Relaxed structures from a DFT study of interstitial H near the interface of Si3N4 on Si(001)

They can include metastable forms and reference structures, such as a clean host or a free molecule. Learned potentials proposed many of the starting structures, and made any amorphous part.

A periodic cell (H19N72Si163, charge -1), relaxed in r2SCAN:
254
Lattice="11.5491 0 0 0 11.5491 0 0.5542 0.4135 28.1478" pbc="T T T"
N 6.861 3.525 0.027
Si 6.573 8.944 0.032
N 11.406 5.02 0.079
N 6.575 10.633 0.127
H 0.094 5.993 0.236
N 4.038 3.936 0.457
N 4.167 0.23 0.57
Si 9.724 0.455 0.792
Si 9.93 4.549 0.97
Si 9.728 8.464 0.964
Si 2.479 3.461 1.132
Si 5.639 3.797 1.208
Si 2.558 11.522 1.229
Si 2.824 7.726 1.323
Si 5.656 11.412 1.406
Si 5.22 7.835 1.54
Si 9.975 2.365 2.214
Si 2.13 5.665 2.338
Si 9.777 6.384 2.368
Si 5.889 5.808 2.503
Si 9.638 10.202 2.478
Si 5.997 1.917 2.573
Si 2.173 9.64 2.57
Si 2.273 1.809 2.697
Si 5.723 9.678 2.925
Si 8.042 2.164 3.721
Si 0.191 6.058 3.697
Si 0.208 2.15 3.786
Si 7.88 6.051 3.766
Si 0.107 9.885 3.762
Si 3.971 5.774 3.884
Si 7.832 9.849 3.949
Si 4.15 1.933 4.051
Si 3.848 9.737 4.217
Si 0.191 4.112 5.108
Si 7.937 4.082 5.114
Si 0.176 7.928 5.139
Si 0.174 0.225 5.191
Si 7.901 0.272 5.222
Si 7.86 7.887 5.238
Si 4.054 3.931 5.299
Si 3.957 7.703 5.317
Si 4.011 0.125 5.49
Si 9.837 4.064 6.515
Si 9.818 0.184 6.597
Si 2.071 4.036 6.563
Si 6.028 4.036 6.56
Si 2.029 7.85 6.614
Si 5.939 7.843 6.599
Si 9.818 7.864 6.551
Si 2.02 0.205 6.687
Si 6.019 0.19 6.682
Si 9.822 2.156 7.914
Si 9.824 5.954 7.936
Si 9.817 9.774 7.949
Si 2.047 2.157 7.985
Si 5.986 2.151 7.979
Si 2.064 5.936 7.962
Si 5.978 5.937 7.961
Si 2.076 9.772 7.976
Si 5.981 9.761 7.974
Si 4.017 2.16 9.295
Si 7.921 2.156 9.314
Si 11.696 2.156 9.35
Si 11.721 5.939 9.341
Si 4.019 5.963 9.291
Si 7.899 5.956 9.313
Si 7.896 9.749 9.338
Si 4.029 9.781 9.307
Si 11.726 9.753 9.354
Si 4.026 0.192 10.598
Si 7.906 0.193 10.604
Si 11.727 0.183 10.63
Si 4.01 4.074 10.684
Si 7.896 4.071 10.713
Si 11.727 4.066 10.745
Si 7.889 7.83 10.738
Si 11.738 7.826 10.75
Si 4.027 7.855 10.703
Si 5.963 0.231 11.92
Si 2.114 0.214 11.964
Si 5.931 4.086 12.041
Si 9.812 11.683 11.973
Si 2.123 4.086 12.101
Si 9.809 4.077 12.095
Si 2.129 7.842 12.126
Si 5.938 7.842 12.098
Si 9.809 7.797 12.114
Si 5.901 2.129 13.318
Si 9.826 2.068 13.278
Si 2.084 9.866 13.339
Si 5.995 9.883 13.279
Si 2.158 2.113 13.363
Si 9.815 9.772 13.365
Si 5.902 5.92 13.545
Si 2.151 5.94 13.602
Si 9.818 5.926 13.593
Si 7.872 2.012 14.539
Si 11.744 2.038 14.614
Si 4.064 10.037 14.57
Si 7.88 9.755 14.687
Si 11.722 9.801 14.735
Si 4.045 2.206 14.795
Si 7.824 5.844 14.915
Si 11.773 5.934 14.992
Si 4.054 5.941 15.095
Si 4.14 8.226 15.958
Si 7.89 11.727 15.959
Si 4.017 0.289 16.124
Si 7.889 3.738 16.078
Si 11.753 3.81 16.118
Si 7.785 7.867 16.134
Si 11.661 11.747 16.053
Si 11.858 7.987 16.251
Si 4.022 3.851 16.554
H 9.607 9.765 17.153
Si 9.817 3.151 17.287
Si 9.746 8.276 17.311
Si 2.012 0.282 17.436
Si 9.72 0.665 17.354
Si 2.395 8.694 17.394
Si 6.036 11.704 17.381
Si 5.922 8.531 17.456
Si 6.183 3.228 17.641
Si 1.881 3.353 17.744
N 6.085 10.133 18.171
N 2.153 10.241 18.229
N 6.278 1.555 18.451
N 1.781 1.742 18.459
N 2.787 7.428 18.53
N 5.67 7.371 18.724
H 6.392 6.658 18.786
N 9.793 4.023 18.854
H 11.607 7.181 18.884
H 6.818 10.092 18.893
H 0.457 11.625 18.892
N 6.656 4.336 18.952
N 1.345 4.545 18.957
N 4.025 5.11 19.443
Si 4.19 6.842 19.397
Si 1.366 7.377 19.534
N 11.074 9.787 19.509
Si 9.907 11.105 19.516
Si 9.773 8.65 19.626
Si 8.235 4.059 19.674
Si 11.334 4.213 19.736
Si 1.194 10.232 19.744
Si 0.68 1.219 19.971
N 8.674 10.003 20.118
Si 6.42 1.681 20.212
Si 5.371 4.302 20.192
Si 2.465 4.934 20.265
N 10.557 0.744 20.499
N 1.667 8.791 20.502
N 7.825 2.611 20.616
N 0.414 2.83 20.572
N 5.116 2.703 20.706
N 1.755 6.381 20.821
H 9.948 1.461 20.872
H 3.987 10.238 20.902
N 1.61 11.527 20.867
N 9.263 7.707 21.008
N 8.4 5.026 21.101
H 6.074 8.606 21.123
N 4.172 7.196 21.175
N 10.971 5.03 21.258
N 6.005 0.551 21.505
Si 2.594 7.79 21.502
H 6.526 5.788 21.609
Si 8.319 9.166 21.61
N 5.78 5.107 21.671
Si 9.616 6.111 21.689
N 3.083 4.391 21.807
N 6.597 9.18 21.784
N 3.996 10.392 21.912
Si 11.251 3.424 21.989
Si 8.296 3.569 21.999
Si 4.901 1.789 22.156
Si 4.283 5.726 22.2
Si 2.658 11.479 22.242
Si 5.702 10.564 22.299
N 3.2 1.576 22.385
N 9.778 2.765 22.396
H 11.585 8.752 22.441
Si 2.517 3.103 22.815
H 11.027 11.563 22.791
N 11.315 7.974 23.034
N 2.425 8.103 23.102
N 0.829 3.016 23.178
N 8.96 9.515 23.236
N 9.319 6.387 23.431
N 7.989 3.792 23.719
N 5.461 2.034 23.817
Si 9.829 8.067 23.822
N 2.122 10.848 23.838
N 10.9 11.505 23.805
N 8.231 0.93 23.864
Si 9.108 2.404 23.912
N 4.225 5.955 23.912
Si 1.12 7.439 23.905
N 6.057 10.823 24.012
N 1.372 5.796 24.066
H 4.442 7.921 24.25
Si 9.238 11.063 24.169
Si 2.68 9.255 24.318
Si 6.598 0.878 24.445
N 3.082 3.53 24.364
H 0.594 5.274 24.452
Si 8.403 5.309 24.479
Si 2.83 5.205 24.729
N 4.308 8.816 24.711
Si 11.996 2.741 24.809
Si 0.805 11.533 24.77
N 7.056 6.29 24.886
Si 5.502 5.637 25.008
N 10.291 2.501 25.071
Si 4.469 2.794 25.053
N 1.414 8.425 25.319
Si 5.565 9.767 25.288
N 1.293 1.485 25.528
N 10.111 8.384 25.552
N 5.241 4.136 25.783
N 11.961 4.086 25.873
N 8.822 10.828 25.855
N 9.123 4.867 26.018
N 11.893 10.708 26.147
N 6.59 1.007 26.193
Si 10.328 3.716 26.242
N 3.932 1.728 26.305
N 6.996 8.831 26.285
Si 11.676 9.027 26.253
Si 8.835 9.215 26.348
Si 6.78 7.066 26.44
N 2.819 5.34 26.476
N 4.771 10.574 26.536
N 5.203 6.515 26.567
Si 2.31 1.714 26.925
Si 5.046 0.636 26.994
H 4.041 10.042 26.991
Si 8.016 11.931 27.026
Si 1.422 4.573 27.137
Si 4.446 5.061 27.059
H 10.31 3.259 27.632
Si 8.589 5.072 27.678
N 7.799 6.574 27.69
Si 12.009 11.069 27.82
N 9.047 1.327 27.895
N 2.06 3.181 27.926
H 2.997 8.322 28.04
N 11.618 9.238 28.028
N 2.047 11.882 27.988
H 7.751 2.97 28.117
H 8.397 7.303 28.069
N 8.855 8.992 28.061

A periodic cell (H19N72Si163, net moment 1 μB), relaxed in HSE06:
254
Lattice="11.5491 0 0 0 11.5491 0 0.5542 0.4135 28.1478" pbc="T T T"
N 6.873 3.524 0.037
Si 6.566 8.935 0.038
N 11.417 4.995 0.103
N 6.558 10.623 0.125
H 0.099 5.969 0.249
N 4.049 3.929 0.473
N 4.162 0.213 0.578
Si 9.714 0.443 0.807
Si 9.933 4.539 0.981
Si 9.718 8.461 0.976
Si 2.492 3.453 1.145
Si 5.65 3.794 1.217
Si 2.555 11.514 1.239
Si 2.824 7.721 1.345
Si 5.649 11.402 1.414
Si 5.217 7.827 1.557
Si 9.969 2.359 2.218
Si 2.132 5.657 2.344
Si 9.777 6.38 2.372
Si 5.892 5.802 2.512
Si 9.633 10.199 2.488
Si 5.995 1.91 2.576
Si 2.172 9.636 2.583
Si 2.271 1.802 2.704
Si 5.72 9.673 2.935
Si 8.039 2.162 3.723
Si 0.191 6.055 3.699
Si 0.204 2.151 3.785
Si 7.88 6.05 3.772
Si 0.105 9.884 3.767
Si 3.97 5.774 3.886
Si 7.828 9.85 3.957
Si 4.148 1.935 4.052
Si 3.844 9.739 4.224
Si 0.184 4.112 5.109
Si 7.931 4.08 5.115
Si 0.171 7.928 5.139
Si 0.168 0.23 5.187
Si 7.896 0.276 5.222
Si 7.857 7.888 5.24
Si 4.047 3.931 5.299
Si 3.952 7.703 5.316
Si 4.003 0.131 5.489
Si 9.829 4.065 6.514
Si 9.814 0.191 6.59
Si 2.064 4.039 6.561
Si 6.02 4.037 6.554
Si 5.932 7.848 6.595
Si 2.024 7.855 6.611
Si 9.813 7.866 6.551
Si 2.012 0.215 6.682
Si 6.01 0.2 6.673
Si 9.813 2.157 7.911
Si 5.966 5.938 7.95
Si 9.812 5.956 7.933
Si 9.811 9.785 7.938
Si 2.038 2.163 7.984
Si 5.974 2.155 7.973
Si 2.055 5.941 7.958
Si 2.068 9.782 7.966
Si 5.967 9.775 7.958
Si 4.007 2.165 9.291
Si 7.907 2.157 9.304
Si 11.685 2.163 9.346
Si 11.71 5.946 9.333
Si 4.012 5.97 9.282
Si 7.882 5.958 9.303
Si 4.019 9.794 9.295
Si 7.883 9.775 9.311
Si 11.717 9.766 9.342
Si 4.016 0.2 10.596
Si 7.889 0.202 10.604
Si 11.715 0.192 10.626
Si 4.002 4.081 10.675
Si 7.876 4.067 10.699
Si 11.713 4.074 10.736
Si 11.723 7.84 10.73
Si 4.016 7.868 10.685
Si 7.859 7.86 10.687
Si 5.946 0.241 11.928
Si 2.103 0.221 11.96
Si 5.92 4.089 12.036
Si 9.765 7.827 12.05
Si 9.798 11.697 11.97
Si 2.112 4.1 12.085
Si 9.788 4.083 12.074
Si 2.118 7.854 12.103
Si 5.932 7.877 12.067
Si 2.156 2.127 13.349
Si 5.877 2.136 13.331
Si 9.819 2.083 13.279
Si 9.776 9.771 13.338
Si 2.07 9.87 13.329
Si 5.968 9.896 13.294
Si 5.915 5.96 13.491
Si 9.755 5.971 13.51
Si 2.138 5.957 13.576
Si 7.861 2.024 14.537
Si 11.753 2.043 14.609
Si 4.031 10.053 14.593
Si 7.862 9.764 14.692
Si 11.688 9.772 14.689
Si 4.013 2.21 14.818
Si 7.81 5.874 14.898
Si 11.692 5.983 14.876
Si 4.083 5.992 15.02
Si 11.649 3.902 16.012
Si 4.118 8.229 15.97
Si 7.871 11.74 15.959
Si 11.631 11.709 15.995
Si 7.878 3.759 16.063
Si 3.982 0.294 16.175
Si 7.768 7.883 16.15
Si 11.822 7.96 16.219
Si 4.106 3.969 16.458
H 9.63 9.81 17.15
Si 9.722 0.687 17.326
Si 9.804 3.166 17.276
Si 1.925 4.443 17.323
Si 9.744 8.315 17.306
Si 2.339 8.571 17.404
Si 1.937 11.618 17.423
Si 6.024 11.709 17.391
Si 5.894 8.535 17.47
Si 6.194 3.232 17.643
H 1.055 2.046 18.083
N 6.079 10.137 18.178
N 2.097 10.108 18.273
N 6.276 1.567 18.455
N 1.377 1.239 18.612
N 2.741 7.351 18.577
N 5.627 7.37 18.735
H 6.37 6.684 18.822
N 9.801 4.002 18.861
H 6.821 10.096 18.885
N 6.653 4.329 18.957
N 1.318 4.627 18.964
H 11.571 7.18 18.956
Si 4.172 6.806 19.429
N 4.013 5.072 19.458
N 11.13 9.88 19.479
Si 9.923 11.142 19.484
Si 1.347 7.275 19.605
Si 9.83 8.695 19.616
Si 8.232 4.059 19.678
Si 11.328 4.225 19.735
Si 1.249 10.095 19.825
N 8.732 10.03 20.112
Si 0.683 1.231 20.201
Si 6.422 1.683 20.22
Si 5.372 4.274 20.2
Si 2.474 4.878 20.308
N 10.586 0.76 20.492
N 7.827 2.62 20.625
N 0.492 2.883 20.615
N 1.643 8.684 20.585
N 5.108 2.681 20.714
H 9.979 1.52 20.78
N 1.76 6.305 20.902
H 4.013 10.226 20.913
N 1.581 11.443 20.908
N 9.319 7.742 20.995
N 8.405 5.043 21.09
H 6.141 8.644 21.067
N 4.172 7.144 21.201
N 10.962 5.041 21.253
N 6.008 0.544 21.507
H 6.533 5.763 21.599
Si 2.601 7.703 21.573
Si 8.366 9.189 21.607
N 5.797 5.074 21.67
Si 9.615 6.135 21.688
N 3.116 4.331 21.828
N 6.643 9.199 21.757
N 4.017 10.37 21.922
Si 11.264 3.476 22.025
Si 8.306 3.588 22.001
Si 4.897 1.764 22.166
Si 4.302 5.671 22.221
Si 5.729 10.556 22.307
Si 2.674 11.426 22.284
N 3.186 1.536 22.382
N 9.794 2.779 22.38
H 11.622 8.726 22.493
Si 2.524 3.069 22.848
H 11.038 11.534 22.817
N 11.332 7.946 23.069
N 0.834 3.016 23.198
N 2.438 8.066 23.156
N 8.99 9.523 23.233
N 9.303 6.403 23.422
N 8.009 3.795 23.712
N 5.455 2.009 23.822
Si 9.837 8.07 23.834
N 10.908 11.506 23.827
N 8.242 0.93 23.867
Si 9.121 2.402 23.903
N 4.236 5.914 23.922
N 2.124 10.815 23.86
Si 1.125 7.411 23.96
N 6.08 10.802 24.015
N 1.381 5.768 24.107
Si 9.246 11.063 24.187
H 4.453 7.911 24.266
N 3.087 3.496 24.388
Si 2.686 9.227 24.364
Si 6.606 0.863 24.453
H 0.623 5.253 24.542
Si 8.409 5.311 24.484
N 4.321 8.804 24.728
Si 12.003 2.73 24.832
Si 2.846 5.173 24.754
Si 0.81 11.521 24.794
N 7.056 6.275 24.897
Si 5.509 5.614 25.027
N 10.297 2.509 25.064
Si 4.478 2.766 25.076
Si 5.583 9.754 25.303
N 1.414 8.413 25.356
N 1.302 1.471 25.538
N 10.107 8.386 25.56
N 5.242 4.114 25.796
N 11.966 4.068 25.899
N 8.812 10.819 25.859
N 9.133 4.873 26.016
N 6.589 0.993 26.194
N 11.891 10.702 26.164
N 3.937 1.702 26.318
Si 10.325 3.711 26.251
N 6.995 8.82 26.29
Si 11.666 9.026 26.276
Si 8.829 9.21 26.36
N 2.828 5.317 26.493
Si 6.782 7.053 26.45
N 4.776 10.557 26.539
N 5.208 6.491 26.572
Si 2.319 1.698 26.943
Si 5.053 0.613 27.009
H 4.064 10.016 27.007
Si 8.011 11.921 27.038
Si 4.452 5.039 27.075
Si 1.432 4.551 27.162
H 10.273 3.233 27.634
Si 8.596 5.07 27.683
N 7.803 6.57 27.698
Si 12.002 11.063 27.839
N 9.043 1.309 27.906
N 2.078 3.164 27.939
N 11.605 9.24 28.04
N 2.041 11.872 28.003
H 7.761 2.97 28.128
H 8.397 7.303 28.073
H 3 8.324 28.063
N 8.847 8.987 28.068

A periodic cell (H19N72Si163, charge -1), relaxed in HSE06:
254
Lattice="11.5491 0 0 0 11.5491 0 0.5542 0.4135 28.1478" pbc="T T T"
N 6.869 3.525 0.041
Si 6.575 8.937 0.034
N 11.414 5.003 0.105
N 6.576 10.624 0.139
H 0.072 5.986 0.226
N 4.045 3.94 0.468
N 4.17 0.228 0.583
Si 9.717 0.44 0.818
Si 9.932 4.539 0.979
Si 9.722 8.456 0.979
Si 2.488 3.467 1.141
Si 5.643 3.798 1.214
Si 2.563 11.524 1.243
Si 2.828 7.726 1.341
Si 5.656 11.404 1.414
Si 5.221 7.833 1.554
Si 9.97 2.361 2.221
Si 2.13 5.665 2.341
Si 9.774 6.377 2.375
Si 5.889 5.806 2.51
Si 9.629 10.195 2.492
Si 5.995 1.914 2.575
Si 2.175 9.641 2.581
Si 2.274 1.813 2.703
Si 5.718 9.675 2.936
Si 8.038 2.165 3.722
Si 0.189 6.058 3.699
Si 0.206 2.154 3.786
Si 7.877 6.05 3.772
Si 0.105 9.885 3.764
Si 3.967 5.777 3.884
Si 7.825 9.848 3.958
Si 4.149 1.938 4.053
Si 3.842 9.741 4.224
Si 0.184 4.115 5.109
Si 7.929 4.081 5.115
Si 0.17 7.93 5.139
Si 0.169 0.229 5.184
Si 7.894 0.276 5.219
Si 7.853 7.887 5.241
Si 4.045 3.935 5.298
Si 3.949 7.705 5.315
Si 4.002 0.132 5.488
Si 9.828 4.068 6.513
Si 9.813 0.189 6.585
Si 2.063 4.041 6.562
Si 6.017 4.039 6.553
Si 5.929 7.848 6.594
Si 2.022 7.856 6.612
Si 9.811 7.868 6.55
Si 2.011 0.213 6.681
Si 6.01 0.196 6.669
Si 9.813 2.155 7.903
Si 5.961 5.94 7.947
Si 9.808 5.959 7.933
Si 9.808 9.787 7.937
Si 2.036 2.162 7.98
Si 5.971 2.152 7.965
Si 2.052 5.942 7.959
Si 2.066 9.782 7.968
Si 5.968 9.774 7.96
Si 4.007 2.161 9.284
Si 7.905 2.151 9.29
Si 11.682 2.161 9.339
Si 11.706 5.947 9.333
Si 4.01 5.971 9.281
Si 7.874 5.961 9.299
Si 4.018 9.795 9.296
Si 7.883 9.773 9.316
Si 11.713 9.767 9.342
Si 4.013 0.201 10.596
Si 7.884 0.206 10.603
Si 11.711 0.193 10.626
Si 4.003 4.076 10.665
Si 7.87 4.06 10.678
Si 11.709 4.07 10.729
Si 11.718 7.842 10.732
Si 4.016 7.87 10.685
Si 7.859 7.856 10.695
Si 5.942 0.246 11.931
Si 2.099 0.223 11.959
Si 5.922 4.073 12.023
Si 9.792 11.695 11.967
Si 2.113 4.09 12.07
Si 9.774 4.073 12.053
Si 9.766 7.813 12.063
Si 2.116 7.862 12.099
Si 5.929 7.885 12.074
Si 5.863 2.136 13.345
Si 9.799 2.086 13.27
Si 9.764 9.769 13.334
Si 2.064 9.876 13.332
Si 5.957 9.911 13.305
Si 2.148 2.128 13.35
Si 5.937 5.943 13.465
Si 9.76 5.935 13.512
Si 2.143 5.951 13.548
Si 7.85 2.022 14.544
Si 11.731 2.061 14.591
Si 4.018 10.087 14.608
Si 7.856 9.776 14.699
Si 11.674 9.773 14.68
Si 3.994 2.22 14.836
Si 7.813 5.866 14.9
Si 11.706 5.94 14.857
Si 4.109 5.988 14.962
Si 4.175 8.199 15.893
Si 11.692 3.886 16.042
Si 7.856 11.749 15.981
Si 11.577 11.734 15.959
Si 7.877 3.754 16.074
Si 7.789 7.885 16.143
Si 3.915 0.318 16.223
Si 11.821 7.913 16.154
Si 4.082 4.027 16.443
H 9.665 9.774 17.12
Si 9.808 3.159 17.28
Si 9.774 8.281 17.3
Si 2.368 8.446 17.267
Si 9.717 0.678 17.352
Si 5.905 8.532 17.445
Si 1.81 11.523 17.433
Si 5.986 11.72 17.391
Si 1.941 3.803 17.535
Si 6.173 3.255 17.652
H 2.121 2.372 17.9
N 2.059 9.934 18.053
N 6.066 10.136 18.154
N 6.244 1.581 18.46
N 2.77 7.299 18.497
N 5.64 7.364 18.703
H 6.394 6.696 18.817
N 1.121 0.469 18.909
N 9.783 4.001 18.858
H 11.634 7.315 18.901
H 6.812 10.091 18.859
N 6.64 4.336 18.976
N 1.306 4.621 18.985
Si 4.179 6.816 19.398
N 4.004 5.089 19.476
N 11.109 9.842 19.517
Si 9.896 11.094 19.518
Si 1.404 7.442 19.552
Si 9.841 8.659 19.619
Si 8.224 4.058 19.688
Si 11.325 4.181 19.73
Si 1.254 10.312 19.688
N 8.681 9.959 20.07
Si 6.402 1.695 20.229
Si 5.352 4.29 20.221
Si 2.432 4.99 20.302
Si 0.533 1.094 20.368
N 1.797 8.863 20.459
N 10.416 0.667 20.647
N 7.812 2.623 20.638
N 0.407 2.792 20.585
N 5.097 2.696 20.739
H 9.799 1.429 20.898
N 1.743 6.45 20.863
N 9.313 7.712 21.002
H 3.938 10.23 20.998
N 8.407 5.036 21.104
H 6.097 8.633 21.115
N 10.98 5.015 21.248
N 4.178 7.191 21.179
N 1.421 11.411 21.235
N 6.002 0.551 21.516
Si 2.623 7.848 21.523
H 6.515 5.78 21.617
Si 8.346 9.164 21.592
N 5.772 5.098 21.689
Si 9.634 6.116 21.689
N 3.054 4.405 21.824
N 6.622 9.197 21.78
Si 11.253 3.443 22.007
Si 8.295 3.588 22.014
N 4.001 10.403 22
Si 4.895 1.769 22.185
Si 4.273 5.726 22.207
Si 5.718 10.566 22.323
N 3.198 1.567 22.423
N 9.778 2.789 22.407
Si 2.645 11.453 22.401
H 11.605 8.776 22.482
Si 2.52 3.103 22.831
H 11.096 11.462 22.846
N 11.335 7.982 23.051
N 2.439 8.139 23.133
N 0.83 3.02 23.19
N 8.983 9.521 23.225
N 9.327 6.396 23.43
N 7.993 3.801 23.73
N 5.465 2.016 23.84
Si 9.843 8.076 23.823
N 8.246 0.934 23.884
Si 9.113 2.412 23.921
N 4.23 5.95 23.921
Si 1.137 7.447 23.923
N 10.926 11.483 23.854
N 6.085 10.81 24.035
N 2.188 10.854 24.008
N 1.387 5.803 24.086
Si 9.255 11.061 24.182
H 4.46 7.912 24.29
N 3.084 3.524 24.38
Si 2.701 9.243 24.399
Si 6.612 0.869 24.468
H 0.613 5.291 24.491
Si 8.413 5.317 24.486
Si 2.841 5.201 24.744
Si 12.003 2.745 24.824
N 4.328 8.797 24.768
Si 0.813 11.527 24.843
N 7.06 6.285 24.899
Si 5.506 5.63 25.017
N 10.298 2.518 25.074
Si 4.47 2.781 25.069
Si 5.587 9.761 25.315
N 1.414 8.412 25.356
N 1.281 1.493 25.569
N 10.112 8.389 25.558
N 5.237 4.13 25.789
N 11.968 4.094 25.884
N 8.813 10.822 25.863
N 9.132 4.879 26.025
N 6.595 1.005 26.212
N 11.877 10.703 26.204
N 3.933 1.72 26.323
Si 10.335 3.726 26.25
N 7.003 8.823 26.302
Si 11.672 9.023 26.281
Si 8.837 9.213 26.358
N 2.825 5.335 26.49
Si 6.784 7.057 26.452
N 5.211 6.501 26.574
N 4.793 10.568 26.561
Si 5.053 0.631 27.009
Si 2.314 1.713 26.951
H 4.062 10.036 27.01
Si 8.019 11.922 27.042
Si 4.449 5.051 27.067
Si 1.43 4.568 27.152
H 10.298 3.249 27.637
Si 8.593 5.072 27.685
N 7.799 6.571 27.707
N 9.054 1.31 27.91
N 2.071 3.182 27.943
Si 12.009 11.054 27.868
N 2.044 11.883 28.015
H 7.756 2.971 28.129
H 8.402 7.304 28.069
H 3.007 8.325 28.06
N 8.857 8.984 28.069
N 11.62 9.221 28.059
